Relaxed structures: R-3c LaAlO3(10-14) on C2/c Nb2O5(100)

2 cells of LaAlO3(10-14) on 3 of Nb2O5(100), with [1-210] along [001]; the film is strained by +3.6% and −3.4% in the plane and +0.5% along its normal. The learned potential PET-MAD placed the film on the substrate, for up to three pairs of terminations. DFT then relaxed up to 6 Å on each side of the interface, with the rest of the substrate held and the rest of the film rigid, and the same atoms of each slab alone.

The interface (28 Al, 28 La, 36 Nb and 174 O atoms), relaxed in r2SCAN+rVV10:
266
Lattice="0 5.5447 0 -14.6041 0 0 0 0 50.4" pbc="T T F"
O -9.876 2.349 6.604
O -5.008 2.349 6.604
O -0.14 2.349 6.604
O -14.463 5.122 6.608
O -9.595 5.122 6.608
O -4.726 5.122 6.608
Nb -10.822 0.767 7.406
Nb -5.954 0.767 7.406
Nb -1.086 0.767 7.406
O -12.273 2.125 7.39
O -7.405 2.125 7.39
O -2.537 2.125 7.39
Nb -13.527 3.539 7.405
Nb -8.659 3.539 7.405
Nb -3.791 3.539 7.405
O -12.067 4.896 7.387
O -7.199 4.896 7.387
O -2.331 4.896 7.387
O -10.251 0.87 9.196
O -5.383 0.87 9.196
O -0.515 0.87 9.196
O -14.091 3.641 9.197
O -9.223 3.641 9.197
O -4.355 3.641 9.197
O -12.452 0.005 10.533
O -7.584 0.005 10.533
O -2.716 0.005 10.533
O -11.89 2.777 10.533
O -7.022 2.777 10.533
O -2.154 2.777 10.533
Nb -10.919 1.32 10.934
Nb -6.051 1.32 10.934
Nb -1.183 1.32 10.934
Nb -13.42 4.093 10.934
Nb -8.552 4.093 10.934
Nb -3.684 4.093 10.934
O -14.252 2.2 11.74
O -9.384 2.2 11.74
O -4.516 2.2 11.74
O -10.088 4.972 11.74
O -5.22 4.972 11.74
O -0.352 4.972 11.74
O -11.818 1.142 12.831
O -6.95 1.142 12.831
O -2.082 1.142 12.831
O -12.522 3.915 12.831
O -7.654 3.915 12.831
O -2.786 3.915 12.831
Nb -13.345 2.033 13.647
Nb -8.477 2.033 13.647
Nb -3.609 2.033 13.647
Nb -10.995 4.805 13.647
Nb -6.127 4.805 13.647
Nb -1.259 4.805 13.647
O -14.328 0.571 14.029
O -9.46 0.571 14.029
O -4.592 0.571 14.029
O -10.012 3.344 14.029
O -5.144 3.344 14.029
O -0.276 3.344 14.029
O -12.656 2.5 15.369
O -7.788 2.5 15.369
O -2.92 2.5 15.369
O -11.684 5.272 15.369
O -6.816 5.272 15.369
O -1.948 5.272 15.369
O -10.012 1.657 16.708
O -5.144 1.657 16.708
O -0.276 1.657 16.708
O -14.328 4.429 16.708
O -9.46 4.429 16.708
O -4.592 4.429 16.708
Nb -10.995 0.195 17.09
Nb -6.127 0.195 17.09
Nb -1.259 0.195 17.09
Nb -13.345 2.967 17.09
Nb -8.477 2.967 17.09
Nb -3.609 2.967 17.09
O -12.522 1.086 17.906
O -7.654 1.086 17.906
O -2.786 1.086 17.906
O -11.818 3.858 17.906
O -6.95 3.858 17.906
O -2.082 3.858 17.906
O -0.371 0.035 19.005
O -5.231 0.068 18.966
O -14.23 2.78 19.037
O -4.502 2.824 18.972
O -10.079 0.015 19.063
O -9.374 2.801 19.056
Nb -3.665 0.932 19.736
Nb -6.073 3.712 19.724
Nb -1.18 3.699 19.79
Nb -13.449 0.927 19.887
Nb -8.563 0.937 19.879
Nb -10.931 3.704 19.896
O -6.942 2.212 20.149
O -2.81 4.975 20.119
O -11.886 2.197 20.214
O -2.127 2.191 20.188
O -12.461 4.968 20.172
O -7.551 4.985 20.222
O -5.196 4.282 21.403
O -0.785 4.257 21.488
O -4.23 1.495 21.556
O -13.956 1.174 21.669
O -8.974 1.306 21.65
O -10.468 4.011 21.729
O -7.005 2.687 22.767
Nb -5.793 4.141 23.127
O -14.039 3.263 23.171
O -1.901 0.399 23.269
Nb -3.569 1.407 23.252
Nb -1.03 4.22 23.45
Nb -13.378 1.538 23.55
Nb -8.261 1.524 23.526
O -12.457 5.324 23.516
Nb -10.835 4.326 23.613
O -7.15 5.309 23.613
O -2.259 2.918 23.796
O -9.769 0.23 23.89
O -4.493 5.505 23.882
O -4.851 2.695 24.091
O -9.339 2.958 24.126
O -11.884 2.415 24.167
O -14.387 1.531 25.188
O -0.384 4.445 25.296
O -7.455 1.734 25.428
O -11.015 4.282 25.656
O -3.676 4.058 25.914
La -12.972 3.145 26.541
O -5.596 0.163 26.643
Al -0.15 0.277 26.561
O -2.036 0.58 26.63
La -9.267 2.987 26.631
La -5.563 3.004 26.594
O -9.26 0.443 26.747
La -1.918 2.99 26.652
O -12.893 0.06 26.773
Al -11.063 0.137 26.819
Al -3.774 0.054 26.812
Al -7.409 0.426 26.75
O -11.207 1.809 27.756
O -7.51 4.335 27.761
O -3.952 1.794 27.89
O -0.002 1.669 27.955
O -0.287 4.443 27.975
O -7.29 1.603 28.124
O -10.938 4.56 28.22
O -3.659 4.643 28.332
La -12.947 0.277 29.321
O -9.249 2.854 29.329
Al -0.126 3.052 29.33
O -12.907 3.248 29.339
La -9.242 0.312 29.409
La -5.58 0.274 29.401
La -1.911 0.329 29.39
O -1.954 2.836 29.36
Al -7.419 3.027 29.351
Al -11.08 3.1 29.361
Al -3.777 3.096 29.39
O -5.612 3.275 29.401
O -11.186 1.632 30.642
O -3.901 1.638 30.687
O -14.594 1.659 30.678
O -7.313 1.695 30.735
O -0.245 4.432 30.715
O -7.572 4.472 30.66
O -10.932 4.392 30.768
O -3.63 4.38 30.806
O -12.902 0.093 32.045
O -5.599 0.093 32.045
Al -11.074 0.285 32.058
Al -7.423 0.284 32.059
Al -3.772 0.285 32.058
Al -0.121 0.284 32.059
O -9.247 0.476 32.069
O -1.945 0.476 32.069
La -9.25 3.033 32.059
La -1.948 3.033 32.059
La -12.901 3.083 32.058
La -5.599 3.083 32.058
O -14.596 1.732 33.342
O -7.294 1.732 33.342
O -10.964 4.386 33.342
O -3.662 4.386 33.342
O -11.206 1.608 33.46
O -3.904 1.608 33.46
O -7.538 4.5 33.458
O -0.236 4.5 33.458
La -12.908 0.261 34.744
La -9.257 0.311 34.742
La -5.606 0.261 34.744
La -1.955 0.311 34.742
O -9.257 2.866 34.73
O -1.955 2.866 34.73
Al -11.081 3.057 34.743
Al -7.43 3.057 34.743
Al -3.779 3.057 34.743
Al -0.128 3.057 34.743
O -12.905 3.248 34.753
O -5.603 3.248 34.753
O -7.32 1.613 36.026
O -0.018 1.613 36.026
O -10.952 4.504 36.027
O -3.65 4.504 36.027
O -11.196 1.728 36.143
O -3.894 1.728 36.143
O -7.562 4.38 36.145
O -0.26 4.38 36.145
O -12.915 0.093 37.414
O -5.613 0.093 37.414
Al -11.088 0.285 37.427
Al -7.437 0.284 37.427
Al -3.786 0.285 37.427
Al -0.135 0.284 37.427
O -9.261 0.476 37.437
O -1.958 0.476 37.437
La -9.264 3.033 37.428
La -1.962 3.033 37.428
La -12.915 3.083 37.427
La -5.613 3.083 37.427
O -11.209 1.712 38.718
O -3.907 1.712 38.718
O -7.544 4.399 38.718
O -0.242 4.399 38.718
O -7.315 1.639 38.807
O -0.013 1.639 38.807
O -10.979 4.472 38.804
O -3.676 4.472 38.804
La -12.921 0.261 40.103
La -9.27 0.311 40.1
La -5.619 0.261 40.103
La -1.968 0.311 40.1
O -9.257 2.889 40.111
O -1.955 2.889 40.111
Al -11.086 3.035 40.112
Al -3.784 3.035 40.112
Al -7.434 3.077 40.113
Al -0.132 3.077 40.113
O -12.907 3.222 40.127
O -5.605 3.222 40.127
O -11.167 1.551 41.269
O -3.865 1.551 41.269
O -7.526 4.56 41.27
O -0.224 4.56 41.27
O -7.349 1.726 41.641
O -0.047 1.726 41.641
O -10.993 4.384 41.64
O -3.691 4.384 41.64
Al -7.44 0.02 42.775
Al -0.138 0.02 42.775
Al -11.089 0.547 42.775
Al -3.787 0.547 42.775
La -9.243 3.022 42.833
La -1.941 3.022 42.833
La -12.893 3.094 42.831
La -5.591 3.094 42.831
O -12.896 0.18 42.91
O -5.594 0.18 42.91
O -9.245 0.385 42.922
O -1.943 0.385 42.922
O -11.122 2.058 43.833
O -3.82 2.058 43.833
O -7.468 4.052 43.833
O -0.166 4.052 43.833

The strained slab of R-3c LaAlO3(10-14) alone (28 Al, 28 La and 84 O atoms), relaxed in r2SCAN+rVV10:
140
Lattice="0 5.5447 0 -14.6041 0 0 0 0 32" pbc="T T F"
O -7.408 2.045 6.902
O -0.106 2.045 6.902
O -11.056 4.06 6.902
O -3.754 4.06 6.902
O -12.926 0.189 7.827
O -5.624 0.189 7.827
O -9.275 0.373 7.836
O -1.974 0.374 7.836
La -9.277 3.024 7.894
La -1.975 3.024 7.894
La -12.928 3.082 7.891
La -5.626 3.081 7.891
Al -11.084 0.017 7.96
Al -3.782 0.017 7.96
Al -7.431 0.544 7.96
Al -0.129 0.544 7.96
O -11.175 1.729 9.085
O -3.873 1.729 9.085
O -7.516 4.378 9.084
O -0.215 4.378 9.084
O -7.348 1.549 9.464
O -0.046 1.548 9.464
O -11.008 4.559 9.464
O -3.705 4.558 9.464
La -12.907 0.261 10.63
La -9.256 0.301 10.628
La -5.605 0.261 10.63
La -1.954 0.301 10.628
O -9.264 2.885 10.605
O -1.962 2.885 10.605
Al -7.436 3.028 10.625
Al -0.134 3.028 10.625
Al -11.085 3.079 10.625
Al -3.784 3.079 10.625
O -12.915 3.221 10.621
O -5.613 3.221 10.621
O -11.194 1.637 11.927
O -3.892 1.637 11.927
O -7.556 4.47 11.925
O -0.253 4.47 11.925
O -7.319 1.708 12.018
O -0.017 1.708 12.018
O -10.955 4.4 12.018
O -3.653 4.4 12.018
O -12.911 0.089 13.303
O -5.609 0.089 13.303
Al -11.083 0.281 13.316
Al -7.432 0.28 13.316
Al -3.781 0.281 13.316
Al -0.13 0.28 13.316
O -9.256 0.471 13.326
O -1.954 0.471 13.326
La -9.259 3.029 13.317
La -1.957 3.029 13.317
La -12.91 3.079 13.316
La -5.608 3.079 13.316
O -7.303 1.727 14.6
O -0.001 1.727 14.6
O -10.973 4.381 14.599
O -3.671 4.381 14.599
O -11.215 1.604 14.718
O -3.913 1.604 14.718
O -7.547 4.496 14.716
O -0.245 4.496 14.716
La -12.917 0.256 16.002
La -9.266 0.307 16
La -5.615 0.256 16.002
La -1.964 0.307 16
O -9.267 2.861 15.988
O -1.965 2.861 15.988
Al -11.09 3.053 16.001
Al -7.439 3.053 16.001
Al -3.788 3.053 16.001
Al -0.137 3.053 16.001
O -12.914 3.244 16.011
O -5.612 3.244 16.011
O -7.329 1.609 17.284
O -0.027 1.609 17.284
O -10.961 4.5 17.285
O -3.659 4.5 17.285
O -11.205 1.723 17.401
O -3.903 1.723 17.401
O -7.571 4.376 17.403
O -0.269 4.376 17.403
O -12.925 0.089 18.672
O -5.623 0.089 18.672
Al -11.097 0.281 18.685
Al -7.446 0.28 18.685
Al -3.795 0.281 18.685
Al -0.144 0.28 18.685
O -9.27 0.471 18.695
O -1.968 0.471 18.695
La -9.273 3.029 18.686
La -1.971 3.029 18.686
La -12.924 3.079 18.684
La -5.622 3.079 18.684
O -11.219 1.707 19.976
O -3.917 1.707 19.976
O -7.553 4.394 19.975
O -0.252 4.394 19.975
O -7.324 1.634 20.065
O -0.023 1.634 20.065
O -10.988 4.468 20.062
O -3.686 4.468 20.062
La -12.93 0.256 21.361
La -9.279 0.306 21.358
La -5.628 0.256 21.361
La -1.977 0.306 21.358
O -9.266 2.885 21.369
O -1.964 2.885 21.369
Al -11.095 3.031 21.37
Al -3.793 3.031 21.37
Al -7.443 3.073 21.37
Al -0.141 3.073 21.37
O -12.916 3.217 21.384
O -5.614 3.217 21.384
O -11.176 1.546 22.527
O -3.874 1.546 22.527
O -7.535 4.555 22.528
O -0.233 4.555 22.528
O -7.358 1.722 22.899
O -0.056 1.722 22.899
O -11.002 4.379 22.898
O -3.7 4.379 22.898
Al -7.45 0.016 24.032
Al -0.147 0.016 24.032
Al -11.098 0.542 24.033
Al -3.796 0.542 24.033
La -9.252 3.018 24.091
La -1.95 3.018 24.091
La -12.902 3.09 24.089
La -5.6 3.09 24.089
O -12.905 0.175 24.168
O -5.603 0.175 24.168
O -9.254 0.381 24.18
O -1.952 0.381 24.18
O -11.131 2.054 25.091
O -3.829 2.054 25.091
O -7.477 4.048 25.091
O -0.175 4.048 25.091
